Relaxed structures: amorphous Ge28Si20Te30Se22

A learned potential made each cell by melting and quenching, and DFT then relaxed it at 0 K.

A cell of the glass, with its volume free (28 Ge, 22 Se, 20 Si and 30 Te atoms), relaxed in r2SCAN+rVV10:
100
Lattice="14.5479 0 0 0 14.5479 0 0 0 14.5479" pbc="T T T"
Si 11.995 0.649 0.134
Te 1.259 0.997 0.24
Si 13.61 2.266 0.473
Ge 4.278 5.566 0.526
Te 2.902 8.48 0.592
Te 4.966 2.73 0.67
Si 0.167 13.302 0.938
Ge 10.078 1.681 1.045
Si 10.643 5.462 1.047
Se 14.453 6.385 1.131
Se 12.547 13.59 1.642
Ge 4.467 11.038 1.701
Ge 8.273 0.251 1.925
Te 9.767 7.649 1.974
Te 5.391 13.562 2.1
Te 9.452 12.308 2.185
Si 10.88 3.513 2.384
Te 13.34 3.077 2.826
Se 13.409 9.102 2.854
Te 2.949 4.424 2.982
Ge 5.545 3.664 3.058
Si 0.633 12.505 3.083
Se 6.107 9.911 3.219
Se 6.708 5.758 3.291
Ge 7.03 12.035 3.463
Te 2.471 10.863 3.61
Si 11.524 8.167 3.779
Si 13.427 11.12 3.906
Si 11.171 11.82 4.119
Ge 8.408 1.228 4.236
Se 0.757 14.254 4.497
Te 9.735 3.463 4.617
Si 6.215 2.063 4.783
Se 12.041 6.311 4.924
Si 3.332 5.608 5.175
Te 10.183 9.771 5.263
Te 4.198 0.701 5.372
Ge 5.696 5.898 5.434
Se 2.466 7.687 5.418
Te 11.502 13.828 5.524
Ge 2.015 12.544 5.851
Te 7.394 12.381 6.036
Si 9.069 14.274 5.977
Te 14.386 10.853 6.241
Se 0.345 3.858 6.381
Te 6.356 3.647 6.834
Si 2.499 4.327 6.923
Ge 10.397 6.526 6.858
Te 6.161 7.891 6.987
Ge 3.934 2.444 7.342
Si 3.63 7.8 7.411
Se 11.616 4.459 7.758
Se 14.166 7.382 7.813
Ge 11.878 10.521 7.935
Se 9.369 0.784 7.967
Si 13.83 5.157 8.001
Ge 11.884 8.013 8.335
Te 2.818 9.993 8.33
Te 9.353 11.248 8.757
Ge 13.143 13.478 8.831
Te 3.057 5.773 8.909
Te 2.429 13.77 8.932
Ge 10.551 13.556 9.19
Si 3.885 1.18 9.431
Te 6.341 0.475 9.835
Ge 7.806 2.935 9.873
Se 6.176 10.941 9.865
Te 14.335 4.261 10.248
Te 13.523 11.176 10.272
Ge 11.61 4.465 10.355
Si 4.219 9.98 10.425
Ge 11.435 6.986 10.52
Te 8.92 7.637 10.763
Te 13.48 0.724 10.929
Ge 9.904 10.063 11.244
Se 2.929 2.047 11.282
Se 4.432 7.902 11.385
Se 9.745 2.088 11.523
Te 6.219 4.275 11.54
Ge 9.784 14.163 11.514
Ge 1.627 14.416 11.552
Ge 7.507 10.703 11.906
Se 3.178 11.1 12.123
Se 0.235 8.016 12.181
Ge 5.532 0.036 12.398
Ge 11.968 13.972 12.643
Ge 12.473 7.576 12.704
Ge 12.829 11.624 12.798
Te 7.837 13.192 13.063
Ge 6.565 2.279 13.152
Te 2.509 4.909 13.223
Si 4.242 9.348 13.157
Se 13.059 3.775 13.353
Ge 8.898 2.765 13.759
Se 9.071 5.159 13.917
Si 1.256 6.957 13.902
Se 6.309 9.914 13.929
Te 11.431 9.694 14.007
Se 0.418 11.648 13.963
Si 12.65 5.804 14.416

A cell of the glass, with its volume free (28 Ge, 22 Se, 20 Si and 30 Te atoms), relaxed in r2SCAN+rVV10:
100
Lattice="14.4008 0 0 0 14.4008 0 0 0 14.4008" pbc="T T T"
Te 0.135 10.786 0.209
Ge 2.716 2.443 0.327
Si 9.451 5.68 0.408
Ge 3.47 13.014 0.5
Te 10.692 1.508 0.562
Si 6.991 2.326 0.643
Ge 4.962 3.626 0.904
Te 11.343 12.388 0.865
Si 7.322 9.119 1.148
Ge 5.703 12.116 1.055
Se 11.418 6.539 1.23
Ge 7.41 6.716 1.234
Ge 9.067 3.433 1.252
Se 5.165 9.784 1.299
Ge 14.11 13.596 1.359
Te 1.419 4.786 1.93
Ge 11.224 9.927 2.18
Ge 3.528 6.452 2.371
Ge 10.037 14.056 2.377
Se 6.412 1.124 2.506
Te 2.389 14.267 2.54
Ge 7.465 13.317 2.609
Se 8.604 10.29 2.69
Te 13.314 1.733 2.86
Te 14.371 8.372 2.87
Ge 1.19 10.76 3.021
Se 4.971 4.458 3.301
Ge 6.838 5.984 3.52
Te 9.68 3.267 3.815
Ge 13.528 12.34 4.01
Si 11.922 14.222 3.96
Te 10.234 7.344 4.595
Te 5.822 8.092 4.657
Te 11.496 10.816 4.693
Si 8.732 5.325 4.814
Ge 8.24 9.053 4.86
Si 0.096 2.157 5.123
Si 1.093 8.269 5.096
Se 2.44 10.073 5.117
Te 6.539 12.875 5.068
Te 2.579 1.906 5.239
Ge 2.63 13.574 5.291
Se 2.552 6.459 5.384
Te 13.556 4.44 5.642
Se 11.329 0.473 6.072
Se 0.207 13.057 6.21
Ge 7.72 10.936 6.42
Se 13.755 8.289 6.619
Si 13.528 0.726 6.673
Si 1.217 5.252 6.856
Se 6.259 4.026 7.138
Si 8.254 5.154 7.097
Se 9.754 11.808 7.283
Se 8.171 7.305 7.845
Ge 5.678 7.341 7.872
Te 3.993 11.481 7.945
Si 0.474 7.003 8.126
Ge 6.151 9.954 8.13
Se 2.43 3.948 8.216
Te 10.125 3.962 8.347
Te 8.177 0.517 8.95
Te 13.482 1.519 9.055
Se 2.32 7.961 9.077
Se 14.063 10.738 9.145
Si 6.24 3.834 9.459
Ge 9.466 11.468 9.607
Si 8.381 2.873 9.809
Te 13.395 5.914 9.847
Ge 0.764 3.553 10.042
Te 2.004 13.985 9.952
Se 4.764 2.165 10.104
Si 7.212 10.792 10.114
Te 10.482 9.105 10.281
Si 3.689 12.116 10.315
Te 5.546 6.001 10.447
Te 11.091 13.381 10.404
Ge 0.905 9.237 10.484
Ge 6.377 0.503 10.838
Ge 13.194 11.974 11.005
Ge 5.881 12.479 11.17
Ge 7.902 8.642 11.265
Se 2.885 10.346 11.736
Si 0.65 13.267 11.949
Se 9.038 2.748 12.034
Ge 13.837 7.757 11.994
Te 9.749 6.093 12.325
Te 12.298 10.038 12.612
Se 2.766 4.01 12.707
Si 7.433 1.278 12.898
Te 13.34 4.025 13.185
Te 4.195 0.52 13.32
Ge 12.142 6.322 13.317
Si 1.949 11.876 13.296
Te 14.209 0.667 13.413
Si 6.825 12.195 13.356
Se 1.288 7.349 13.494
Te 8.467 10.172 13.508
Se 8.522 13.723 13.474
Si 1.147 5.099 13.844
Te 5.188 6.106 14.309

A cell of the glass, with its volume free (28 Ge, 22 Se, 20 Si and 30 Te atoms), relaxed in r2SCAN+rVV10:
100
Lattice="14.3954 0 0 0 14.3954 0 0 0 14.3954" pbc="T T T"
Si 7.58 9.488 0.089
Se 1.135 2.495 0.358
Se 6.609 12.916 0.493
Si 8.824 12.591 0.763
Ge 8.862 1.862 1.052
Te 5.02 3.047 1.07
Ge 5.807 8.125 1.146
Te 14.265 9.274 1.149
Si 2.195 8.074 1.211
Se 9.191 10.45 1.477
Ge 11.553 6.511 1.757
Si 9.277 5.799 1.868
Te 3.89 9.776 1.941
Te 3.419 13.898 1.994
Si 1.447 1.059 2.051
Te 12.966 4.381 2.218
Te 13.894 13.853 2.197
Se 2.251 6.091 2.374
Te 9.927 14.215 2.422
Ge 8.604 3.653 2.697
Ge 1.513 12.122 2.788
Si 6.246 4.052 2.988
Ge 6.142 6.571 3.114
Si 0.142 6.021 3.278
Se 8.427 7.241 3.411
Si 13.816 8.226 3.424
Ge 6.241 14.384 3.422
Se 11.535 8.241 3.782
Se 1.648 2.443 3.853
Se 6.698 12.081 4.218
Ge 8.451 0.726 4.686
Te 12.119 11.733 4.775
Te 9.857 2.929 4.853
Si 5.489 3.436 5.117
Te 5.119 7.906 5.157
Se 0.664 9.06 5.163
Se 0.092 5.359 5.472
Te 1.858 12.782 5.504
Ge 2.392 1.026 5.62
Te 5.098 0.938 5.742
Se 3.53 4.449 5.67
Se 8.806 9.874 5.988
Si 11.726 7.957 6.203
Si 7.792 11.956 6.225
Se 6.993 4.61 6.42
Si 13.985 7.394 6.39
Si 11 10.215 6.528
Ge 13.717 12.856 6.513
Te 13.269 1.036 6.647
Si 5.064 5.87 6.608
Te 9.374 13.848 6.753
Se 10.327 6.435 7.11
Si 1.126 1.651 7.61
Se 0.927 3.79 8.202
Te 6.186 11.87 8.154
Ge 12.056 4.939 8.41
Te 10.321 2.603 8.51
Se 11.071 11.07 8.639
Se 5.507 2.589 8.674
Ge 13.422 11.691 8.74
Te 14.247 7.347 8.849
Te 4.522 6.598 8.949
Ge 0.911 9.908 9.001
Se 2.403 12.671 9.069
Ge 2.012 0.593 9.529
Ge 7.557 13.537 9.746
Ge 8.895 4.545 9.951
Ge 2.167 5.128 10.018
Si 4.125 1.564 10.106
Ge 10.671 7.864 10.153
Ge 11.637 1.236 10.336
Ge 5.746 4.441 10.366
Ge 13.115 13.575 10.389
Te 4.228 9.838 10.486
Se 11.13 5.41 10.765
Te 7.985 7.688 10.852
Si 3.552 12.209 10.98
Te 13.562 2.68 11.439
Se 0.217 9.814 11.37
Te 5.311 14.041 11.408
Ge 0.605 0.378 11.543
Se 8.382 11.752 11.511
Te 7.877 2.677 11.76
Te 3.513 3.342 11.801
Ge 9.952 1.125 12.157
Si 2.332 9.67 12.186
Te 0.9 5.989 12.659
Te 12.219 12.462 12.661
Te 11.071 8.903 12.805
Ge 9.735 13.167 12.955
Ge 6.333 11.174 13.056
Si 8.77 7.897 13.222
Te 2.591 11.948 13.299
Te 4.968 6.802 13.395
Si 2.595 7.648 13.372
Ge 13.793 0.91 13.826
Ge 12.865 7.192 14.05
Ge 6.729 1.423 14.092
Te 11.061 2.463 14.123
Se 8.469 5.768 14.104

A cell of the glass, with its volume free (28 Ge, 22 Se, 20 Si and 30 Te atoms), relaxed in r2SCAN+rVV10:
100
Lattice="14.3528 0 0 0 14.3528 0 0 0 14.3528" pbc="T T T"
Si 9.128 12.908 0.041
Si 9.721 10.658 0.057
Te 14.057 7.331 0.462
Se 1.329 12.947 0.559
Ge 6.887 12.793 0.85
Te 3.187 8.648 1.023
Ge 6.398 3.824 1.058
Se 6.671 6.484 1.321
Ge 11.577 8.139 1.461
Te 10.633 14.184 1.607
Te 3.23 4.582 1.73
Se 8.934 3.529 1.84
Si 4.457 6.76 2.038
Ge 9.208 9.394 2.144
Te 6.735 10.511 2.24
Te 6.541 0.394 2.547
Ge 14.211 5.287 2.506
Si 8.899 1.289 2.669
Si 1.934 13.336 2.713
Se 13.525 10.835 2.875
Se 3.648 11.863 3.094
Te 11.639 6.137 3.397
Te 2.453 1.323 3.506
Ge 7.374 7.569 3.564
Si -0.001 12.721 3.835
Se 13.02 0.219 3.958
Si 8.201 3.741 4.073
Se 5.986 3.326 4.203
Te 1.052 7.213 4.222
Ge 9.961 10.489 4.313
Te 4.682 7.286 4.453
Si 12.323 10.145 4.724
Se 9.467 1.961 4.813
Se 9.27 12.762 4.884
Si 0.376 1.363 4.983
Ge 12.953 7.782 4.98
Se 8.535 5.741 5.051
Te 13.575 3.532 5.234
Si 3.95 11.814 5.362
Se 5.517 10.249 5.85
Ge 5.878 5.071 5.967
Si 0.402 12.25 6.054
Se 4.881 13.751 6.192
Ge 0.916 5.356 6.387
Te 3.339 3.78 6.542
Se 2.164 10.884 6.468
Te 9.242 9.579 6.748
Se 12.897 11.099 6.755
Si 8.67 12.048 6.948
Te 0.786 0.096 7.213
Ge 6.231 12.019 7.282
Te 12.727 6.872 7.434
Te 2.846 7.763 7.831
Te 7.272 3.531 8.231
Ge 9.089 5.681 8.199
Ge 11.815 14.322 8.19
Si 3.617 5.424 8.454
Te 11.398 2.652 8.606
Te 9.103 13.85 8.625
Se 7.116 7.229 8.799
Ge 0.428 7.888 8.891
Se 1.074 2.796 9.094
Ge 3.811 14.192 9.066
Si 5.87 5.38 9.298
Te 4.686 11.598 9.507
Ge 0.321 12.209 9.786
Si 2.099 4.613 10.054
Ge 13.815 9.818 10.216
Se 10.323 8.635 10.274
Ge 13.351 2.475 10.359
Se 10.165 5.262 10.514
Se 0.544 6.189 10.65
Te 6.008 0.874 10.73
Ge 9.461 2.87 10.795
Te 12.787 14.126 10.809
Ge 8.58 11.88 10.943
Si 6.248 12.683 11.313
Te 2.202 0.07 11.444
Si 5.464 5.25 11.585
Ge 8.735 7.143 11.599
Si 12.118 8.737 11.608
Te 4.68 7.637 11.716
Te 1.378 10.668 11.764
Ge 3.467 4.056 11.936
Si 3.992 1.737 12.133
Ge 12.911 4.02 12.354
Se 9.127 13.893 12.372
Te 7.329 4.115 12.823
Ge 12.512 6.546 12.794
Se 8.168 9.95 12.882
Te 10.95 2.573 13.113
Ge 2.22 7.523 13.052
Te 12.081 10.558 13.415
Ge 5.316 11.933 13.445
Ge 3.329 13.427 13.666
Si 2.285 5.058 13.758
Te 0.396 3.331 14.071
Te 10.215 6.524 14.074
Ge 5.798 9.419 14.09
Se 4.138 1.273 14.341

A cell of the glass, with its volume free (28 Ge, 22 Se, 20 Si and 30 Te atoms), relaxed in r2SCAN+rVV10:
100
Lattice="14.254 0 0 0 14.254 0 0 0 14.254" pbc="T T T"
Ge 11.51 6.693 0.027
Se 2.779 9.871 0.008
Se 11.324 2.696 0.229
Si 4.587 11.251 0.226
Se 4.236 3.495 0.273
Si 3.771 7.829 0.33
Ge 1.237 0.967 0.371
Si 2.329 4.6 0.841
Ge 10.085 8.557 0.827
Se 0.521 12.24 0.888
Si 13.14 3.554 1.332
Ge 6.155 9.731 1.317
Te 7.304 2.103 1.648
Te 8.306 6.448 1.567
Te 4.33 13.334 1.57
Ge 10.328 12.364 1.751
Te 12.811 5.884 2.148
Se 4.689 7.963 2.39
Te 12.721 9.441 2.486
Ge 12.854 12.149 2.473
Se 10.678 0.311 2.678
Te 13.699 1.841 3.08
Te 1.977 4.937 3.278
Si 8.806 1.243 3.477
Ge 7.28 10.045 3.456
Ge 2.144 2.246 3.581
Si 9.382 11.248 3.689
Se 5.593 4.434 3.819
Ge 7.935 7.666 3.886
Se 1.136 9.179 3.882
Te 9.701 3.47 4.389
Si 11.101 9.786 4.439
Te 1.381 13.003 4.649
Te 5.132 11.017 4.804
Se 5.486 0.607 4.968
Te 10.215 7.462 5.083
Ge 6.447 6.195 5.242
Ge 3.224 9.047 5.264
Si 7.756 0.197 5.388
Si 5.719 2.854 5.484
Si 0.536 10.732 5.52
Si 9.044 12.433 5.682
Te 13.025 4.754 5.99
Te 12.411 0.649 6.101
Si 7.889 3.249 6.166
Ge 12.432 10.679 6.326
Te 1.861 2.382 6.48
Ge 4.725 7.44 6.505
Se 8.41 10.367 6.688
Ge 11.167 2.927 6.884
Ge 11.076 12.847 6.959
Ge 1.881 14.011 7.004
Se 2.05 10.12 7.14
Se 7.673 5.27 7.157
Se 8.387 1.325 7.311
Si 4.187 3.256 7.268
Te 3.017 5.596 7.335
Ge 5.964 11.425 7.429
Ge 12 8.443 7.507
Si 12.893 5.605 8.318
Ge 5.397 9.049 8.301
Te 3.988 13.462 8.374
Se 14.059 7.573 8.567
Si 8.77 10.124 8.978
Te 0.152 14.095 9.017
Ge 14.172 11.335 9.122
Te 10.509 5.709 9.285
Se 7.463 8.336 9.414
Si 10.373 13.03 9.355
Si 4.855 2.991 9.609
Se 10.856 9.392 9.666
Te 13.763 3.864 9.946
Se 8.287 12.154 9.917
Te 3.597 8.59 10.074
Se 5.52 5.044 10.239
Ge 3.141 5.903 10.186
Te 10.615 1.111 10.342
Ge 11.959 11.511 10.296
Te 6.284 1.018 10.394
Te 2.658 2.467 10.738
Ge 2.337 13.694 10.705
Si 12.075 5.229 11.217
Te 1.282 10.955 11.379
Ge 8.433 1.674 11.815
Te 13.039 7.322 12.231
Te 8.333 4.241 12.325
Te 13.976 0.47 12.438
Se 5.097 12.109 12.397
Te 8.899 8.557 12.575
Te 11.707 11.349 12.875
Si 14.019 12.26 12.991
Se 5.358 7.083 13.11
Ge 3.302 1.637 13.215
Ge 10.778 4.598 13.154
Ge 5.223 0.044 13.467
Ge 7.636 0.442 13.914
Se 0.591 3.505 13.954
Se 1.92 6.621 14.111
Si 7.109 8.041 14.175
Te 8.369 12.229 14.22

A cell of the glass, with its volume free (28 Ge, 22 Se, 20 Si and 30 Te atoms), relaxed in r2SCAN+rVV10:
100
Lattice="14.2327 0 0 0 14.2327 0 0 0 14.2327" pbc="T T T"
Te 5.293 0.62 0.55
Se 12.342 13.402 0.728
Ge 6.173 12.083 0.787
Te 1.727 12.234 0.82
Si 8.525 12.59 0.838
Se 8.867 0.673 1.099
Se 0.602 4.579 1.058
Te 0.089 8.393 1.339
Ge 11.682 11.044 1.284
Se 4.45 6.848 1.414
Te 10.267 7.315 1.427
Ge 3.697 9.131 1.523
Ge 6.956 6.916 1.687
Te 11.383 3.26 1.938
Se 9.479 11.404 2.476
Si 13.164 4.98 2.599
Si 12.521 7.26 2.649
Ge 5.139 10.754 2.699
Te 7.384 4.166 2.847
Te 0.427 1.032 2.886
Si 1.229 3.44 2.923
Ge 3.355 12.398 2.898
Ge 4.583 0.253 2.993
Ge 9.778 5.085 2.97
Se 3.436 3.711 3.212
Ge 1.861 8.99 3.228
Te 13.27 11.741 3.493
Ge 11.736 0.999 3.738
Te 6.802 13.634 4.07
Te 7.245 7.828 4.305
Si 3.568 1.797 4.492
Se 14.23 4.492 4.553
Se 2.536 7.067 4.574
Si 11.941 7.867 4.832
Si 5.539 9.604 4.898
Ge 5.982 5.203 5.228
Se 10.443 9.516 5.301
Ge 0.812 10.451 5.263
Te 10.573 5.804 5.379
Si 11.661 11.44 5.395
Te 2.544 12.654 5.4
Ge 1.388 0.965 5.452
Ge 7.958 2.116 5.462
Se 10.076 13.007 5.502
Si 3.759 8.326 6.001
Te 11.726 2.258 6.057
Se 13.819 7.95 6.135
Te 5.311 2.487 6.187
Ge 5.784 13.352 6.574
Te 6.651 10.755 6.809
Te 7.947 4.534 7.04
Te 13.375 11.594 7.323
Se 4.815 6.781 7.374
Ge 10.881 0.119 7.459
Se 2.579 9.732 7.493
Se 2.41 3.265 7.553
Te 8.117 0.463 7.773
Ge 13.127 9.07 8.236
Te 13.412 5.096 8.519
Ge 3.189 5.343 8.53
Se 13.839 1.079 8.739
Si 0.643 3.107 9.032
Te 10.908 7.912 9.035
Ge 7.444 2.78 9.149
Ge 1.152 8.77 9.308
Si 1.164 6.355 9.488
Se 9.885 3.232 9.629
Te 10.732 11.891 9.607
Se 4.911 4.695 10.051
Se 7.484 10.189 10.205
Te 2.242 12.482 10.199
Ge 0.174 14.04 10.703
Se 4.54 1.047 10.907
Te 8.289 6.627 10.994
Si 1.528 3.341 11.215
Si 12.592 12.472 11.263
Si 3.852 3.135 11.375
Ge 1.495 10.257 11.433
Si 9.437 10.499 11.389
Si 9.536 4.467 11.484
Te 4.367 8.067 11.63
Ge 10.296 8.229 11.631
Te 7.65 13.824 11.737
Te 1.301 5.81 11.93
Si 6.153 9.808 12.064
Se 13.444 10.58 12.208
Se 11.045 1.343 12.305
Te 11.854 4.828 12.4
Te 0.662 1.488 12.728
Ge 3.447 13.898 12.814
Ge 4.954 11.721 12.893
Si 9.288 12.274 12.904
Se 8.071 3.457 13.005
Si 11.337 13.421 12.963
Si 8.903 1.327 13.122
Ge 5.584 6.259 13.349
Ge 11.982 7.269 13.289
Ge 3.046 10.277 13.612
Te 4.112 3.996 13.709
Te 7.536 9.34 14.107
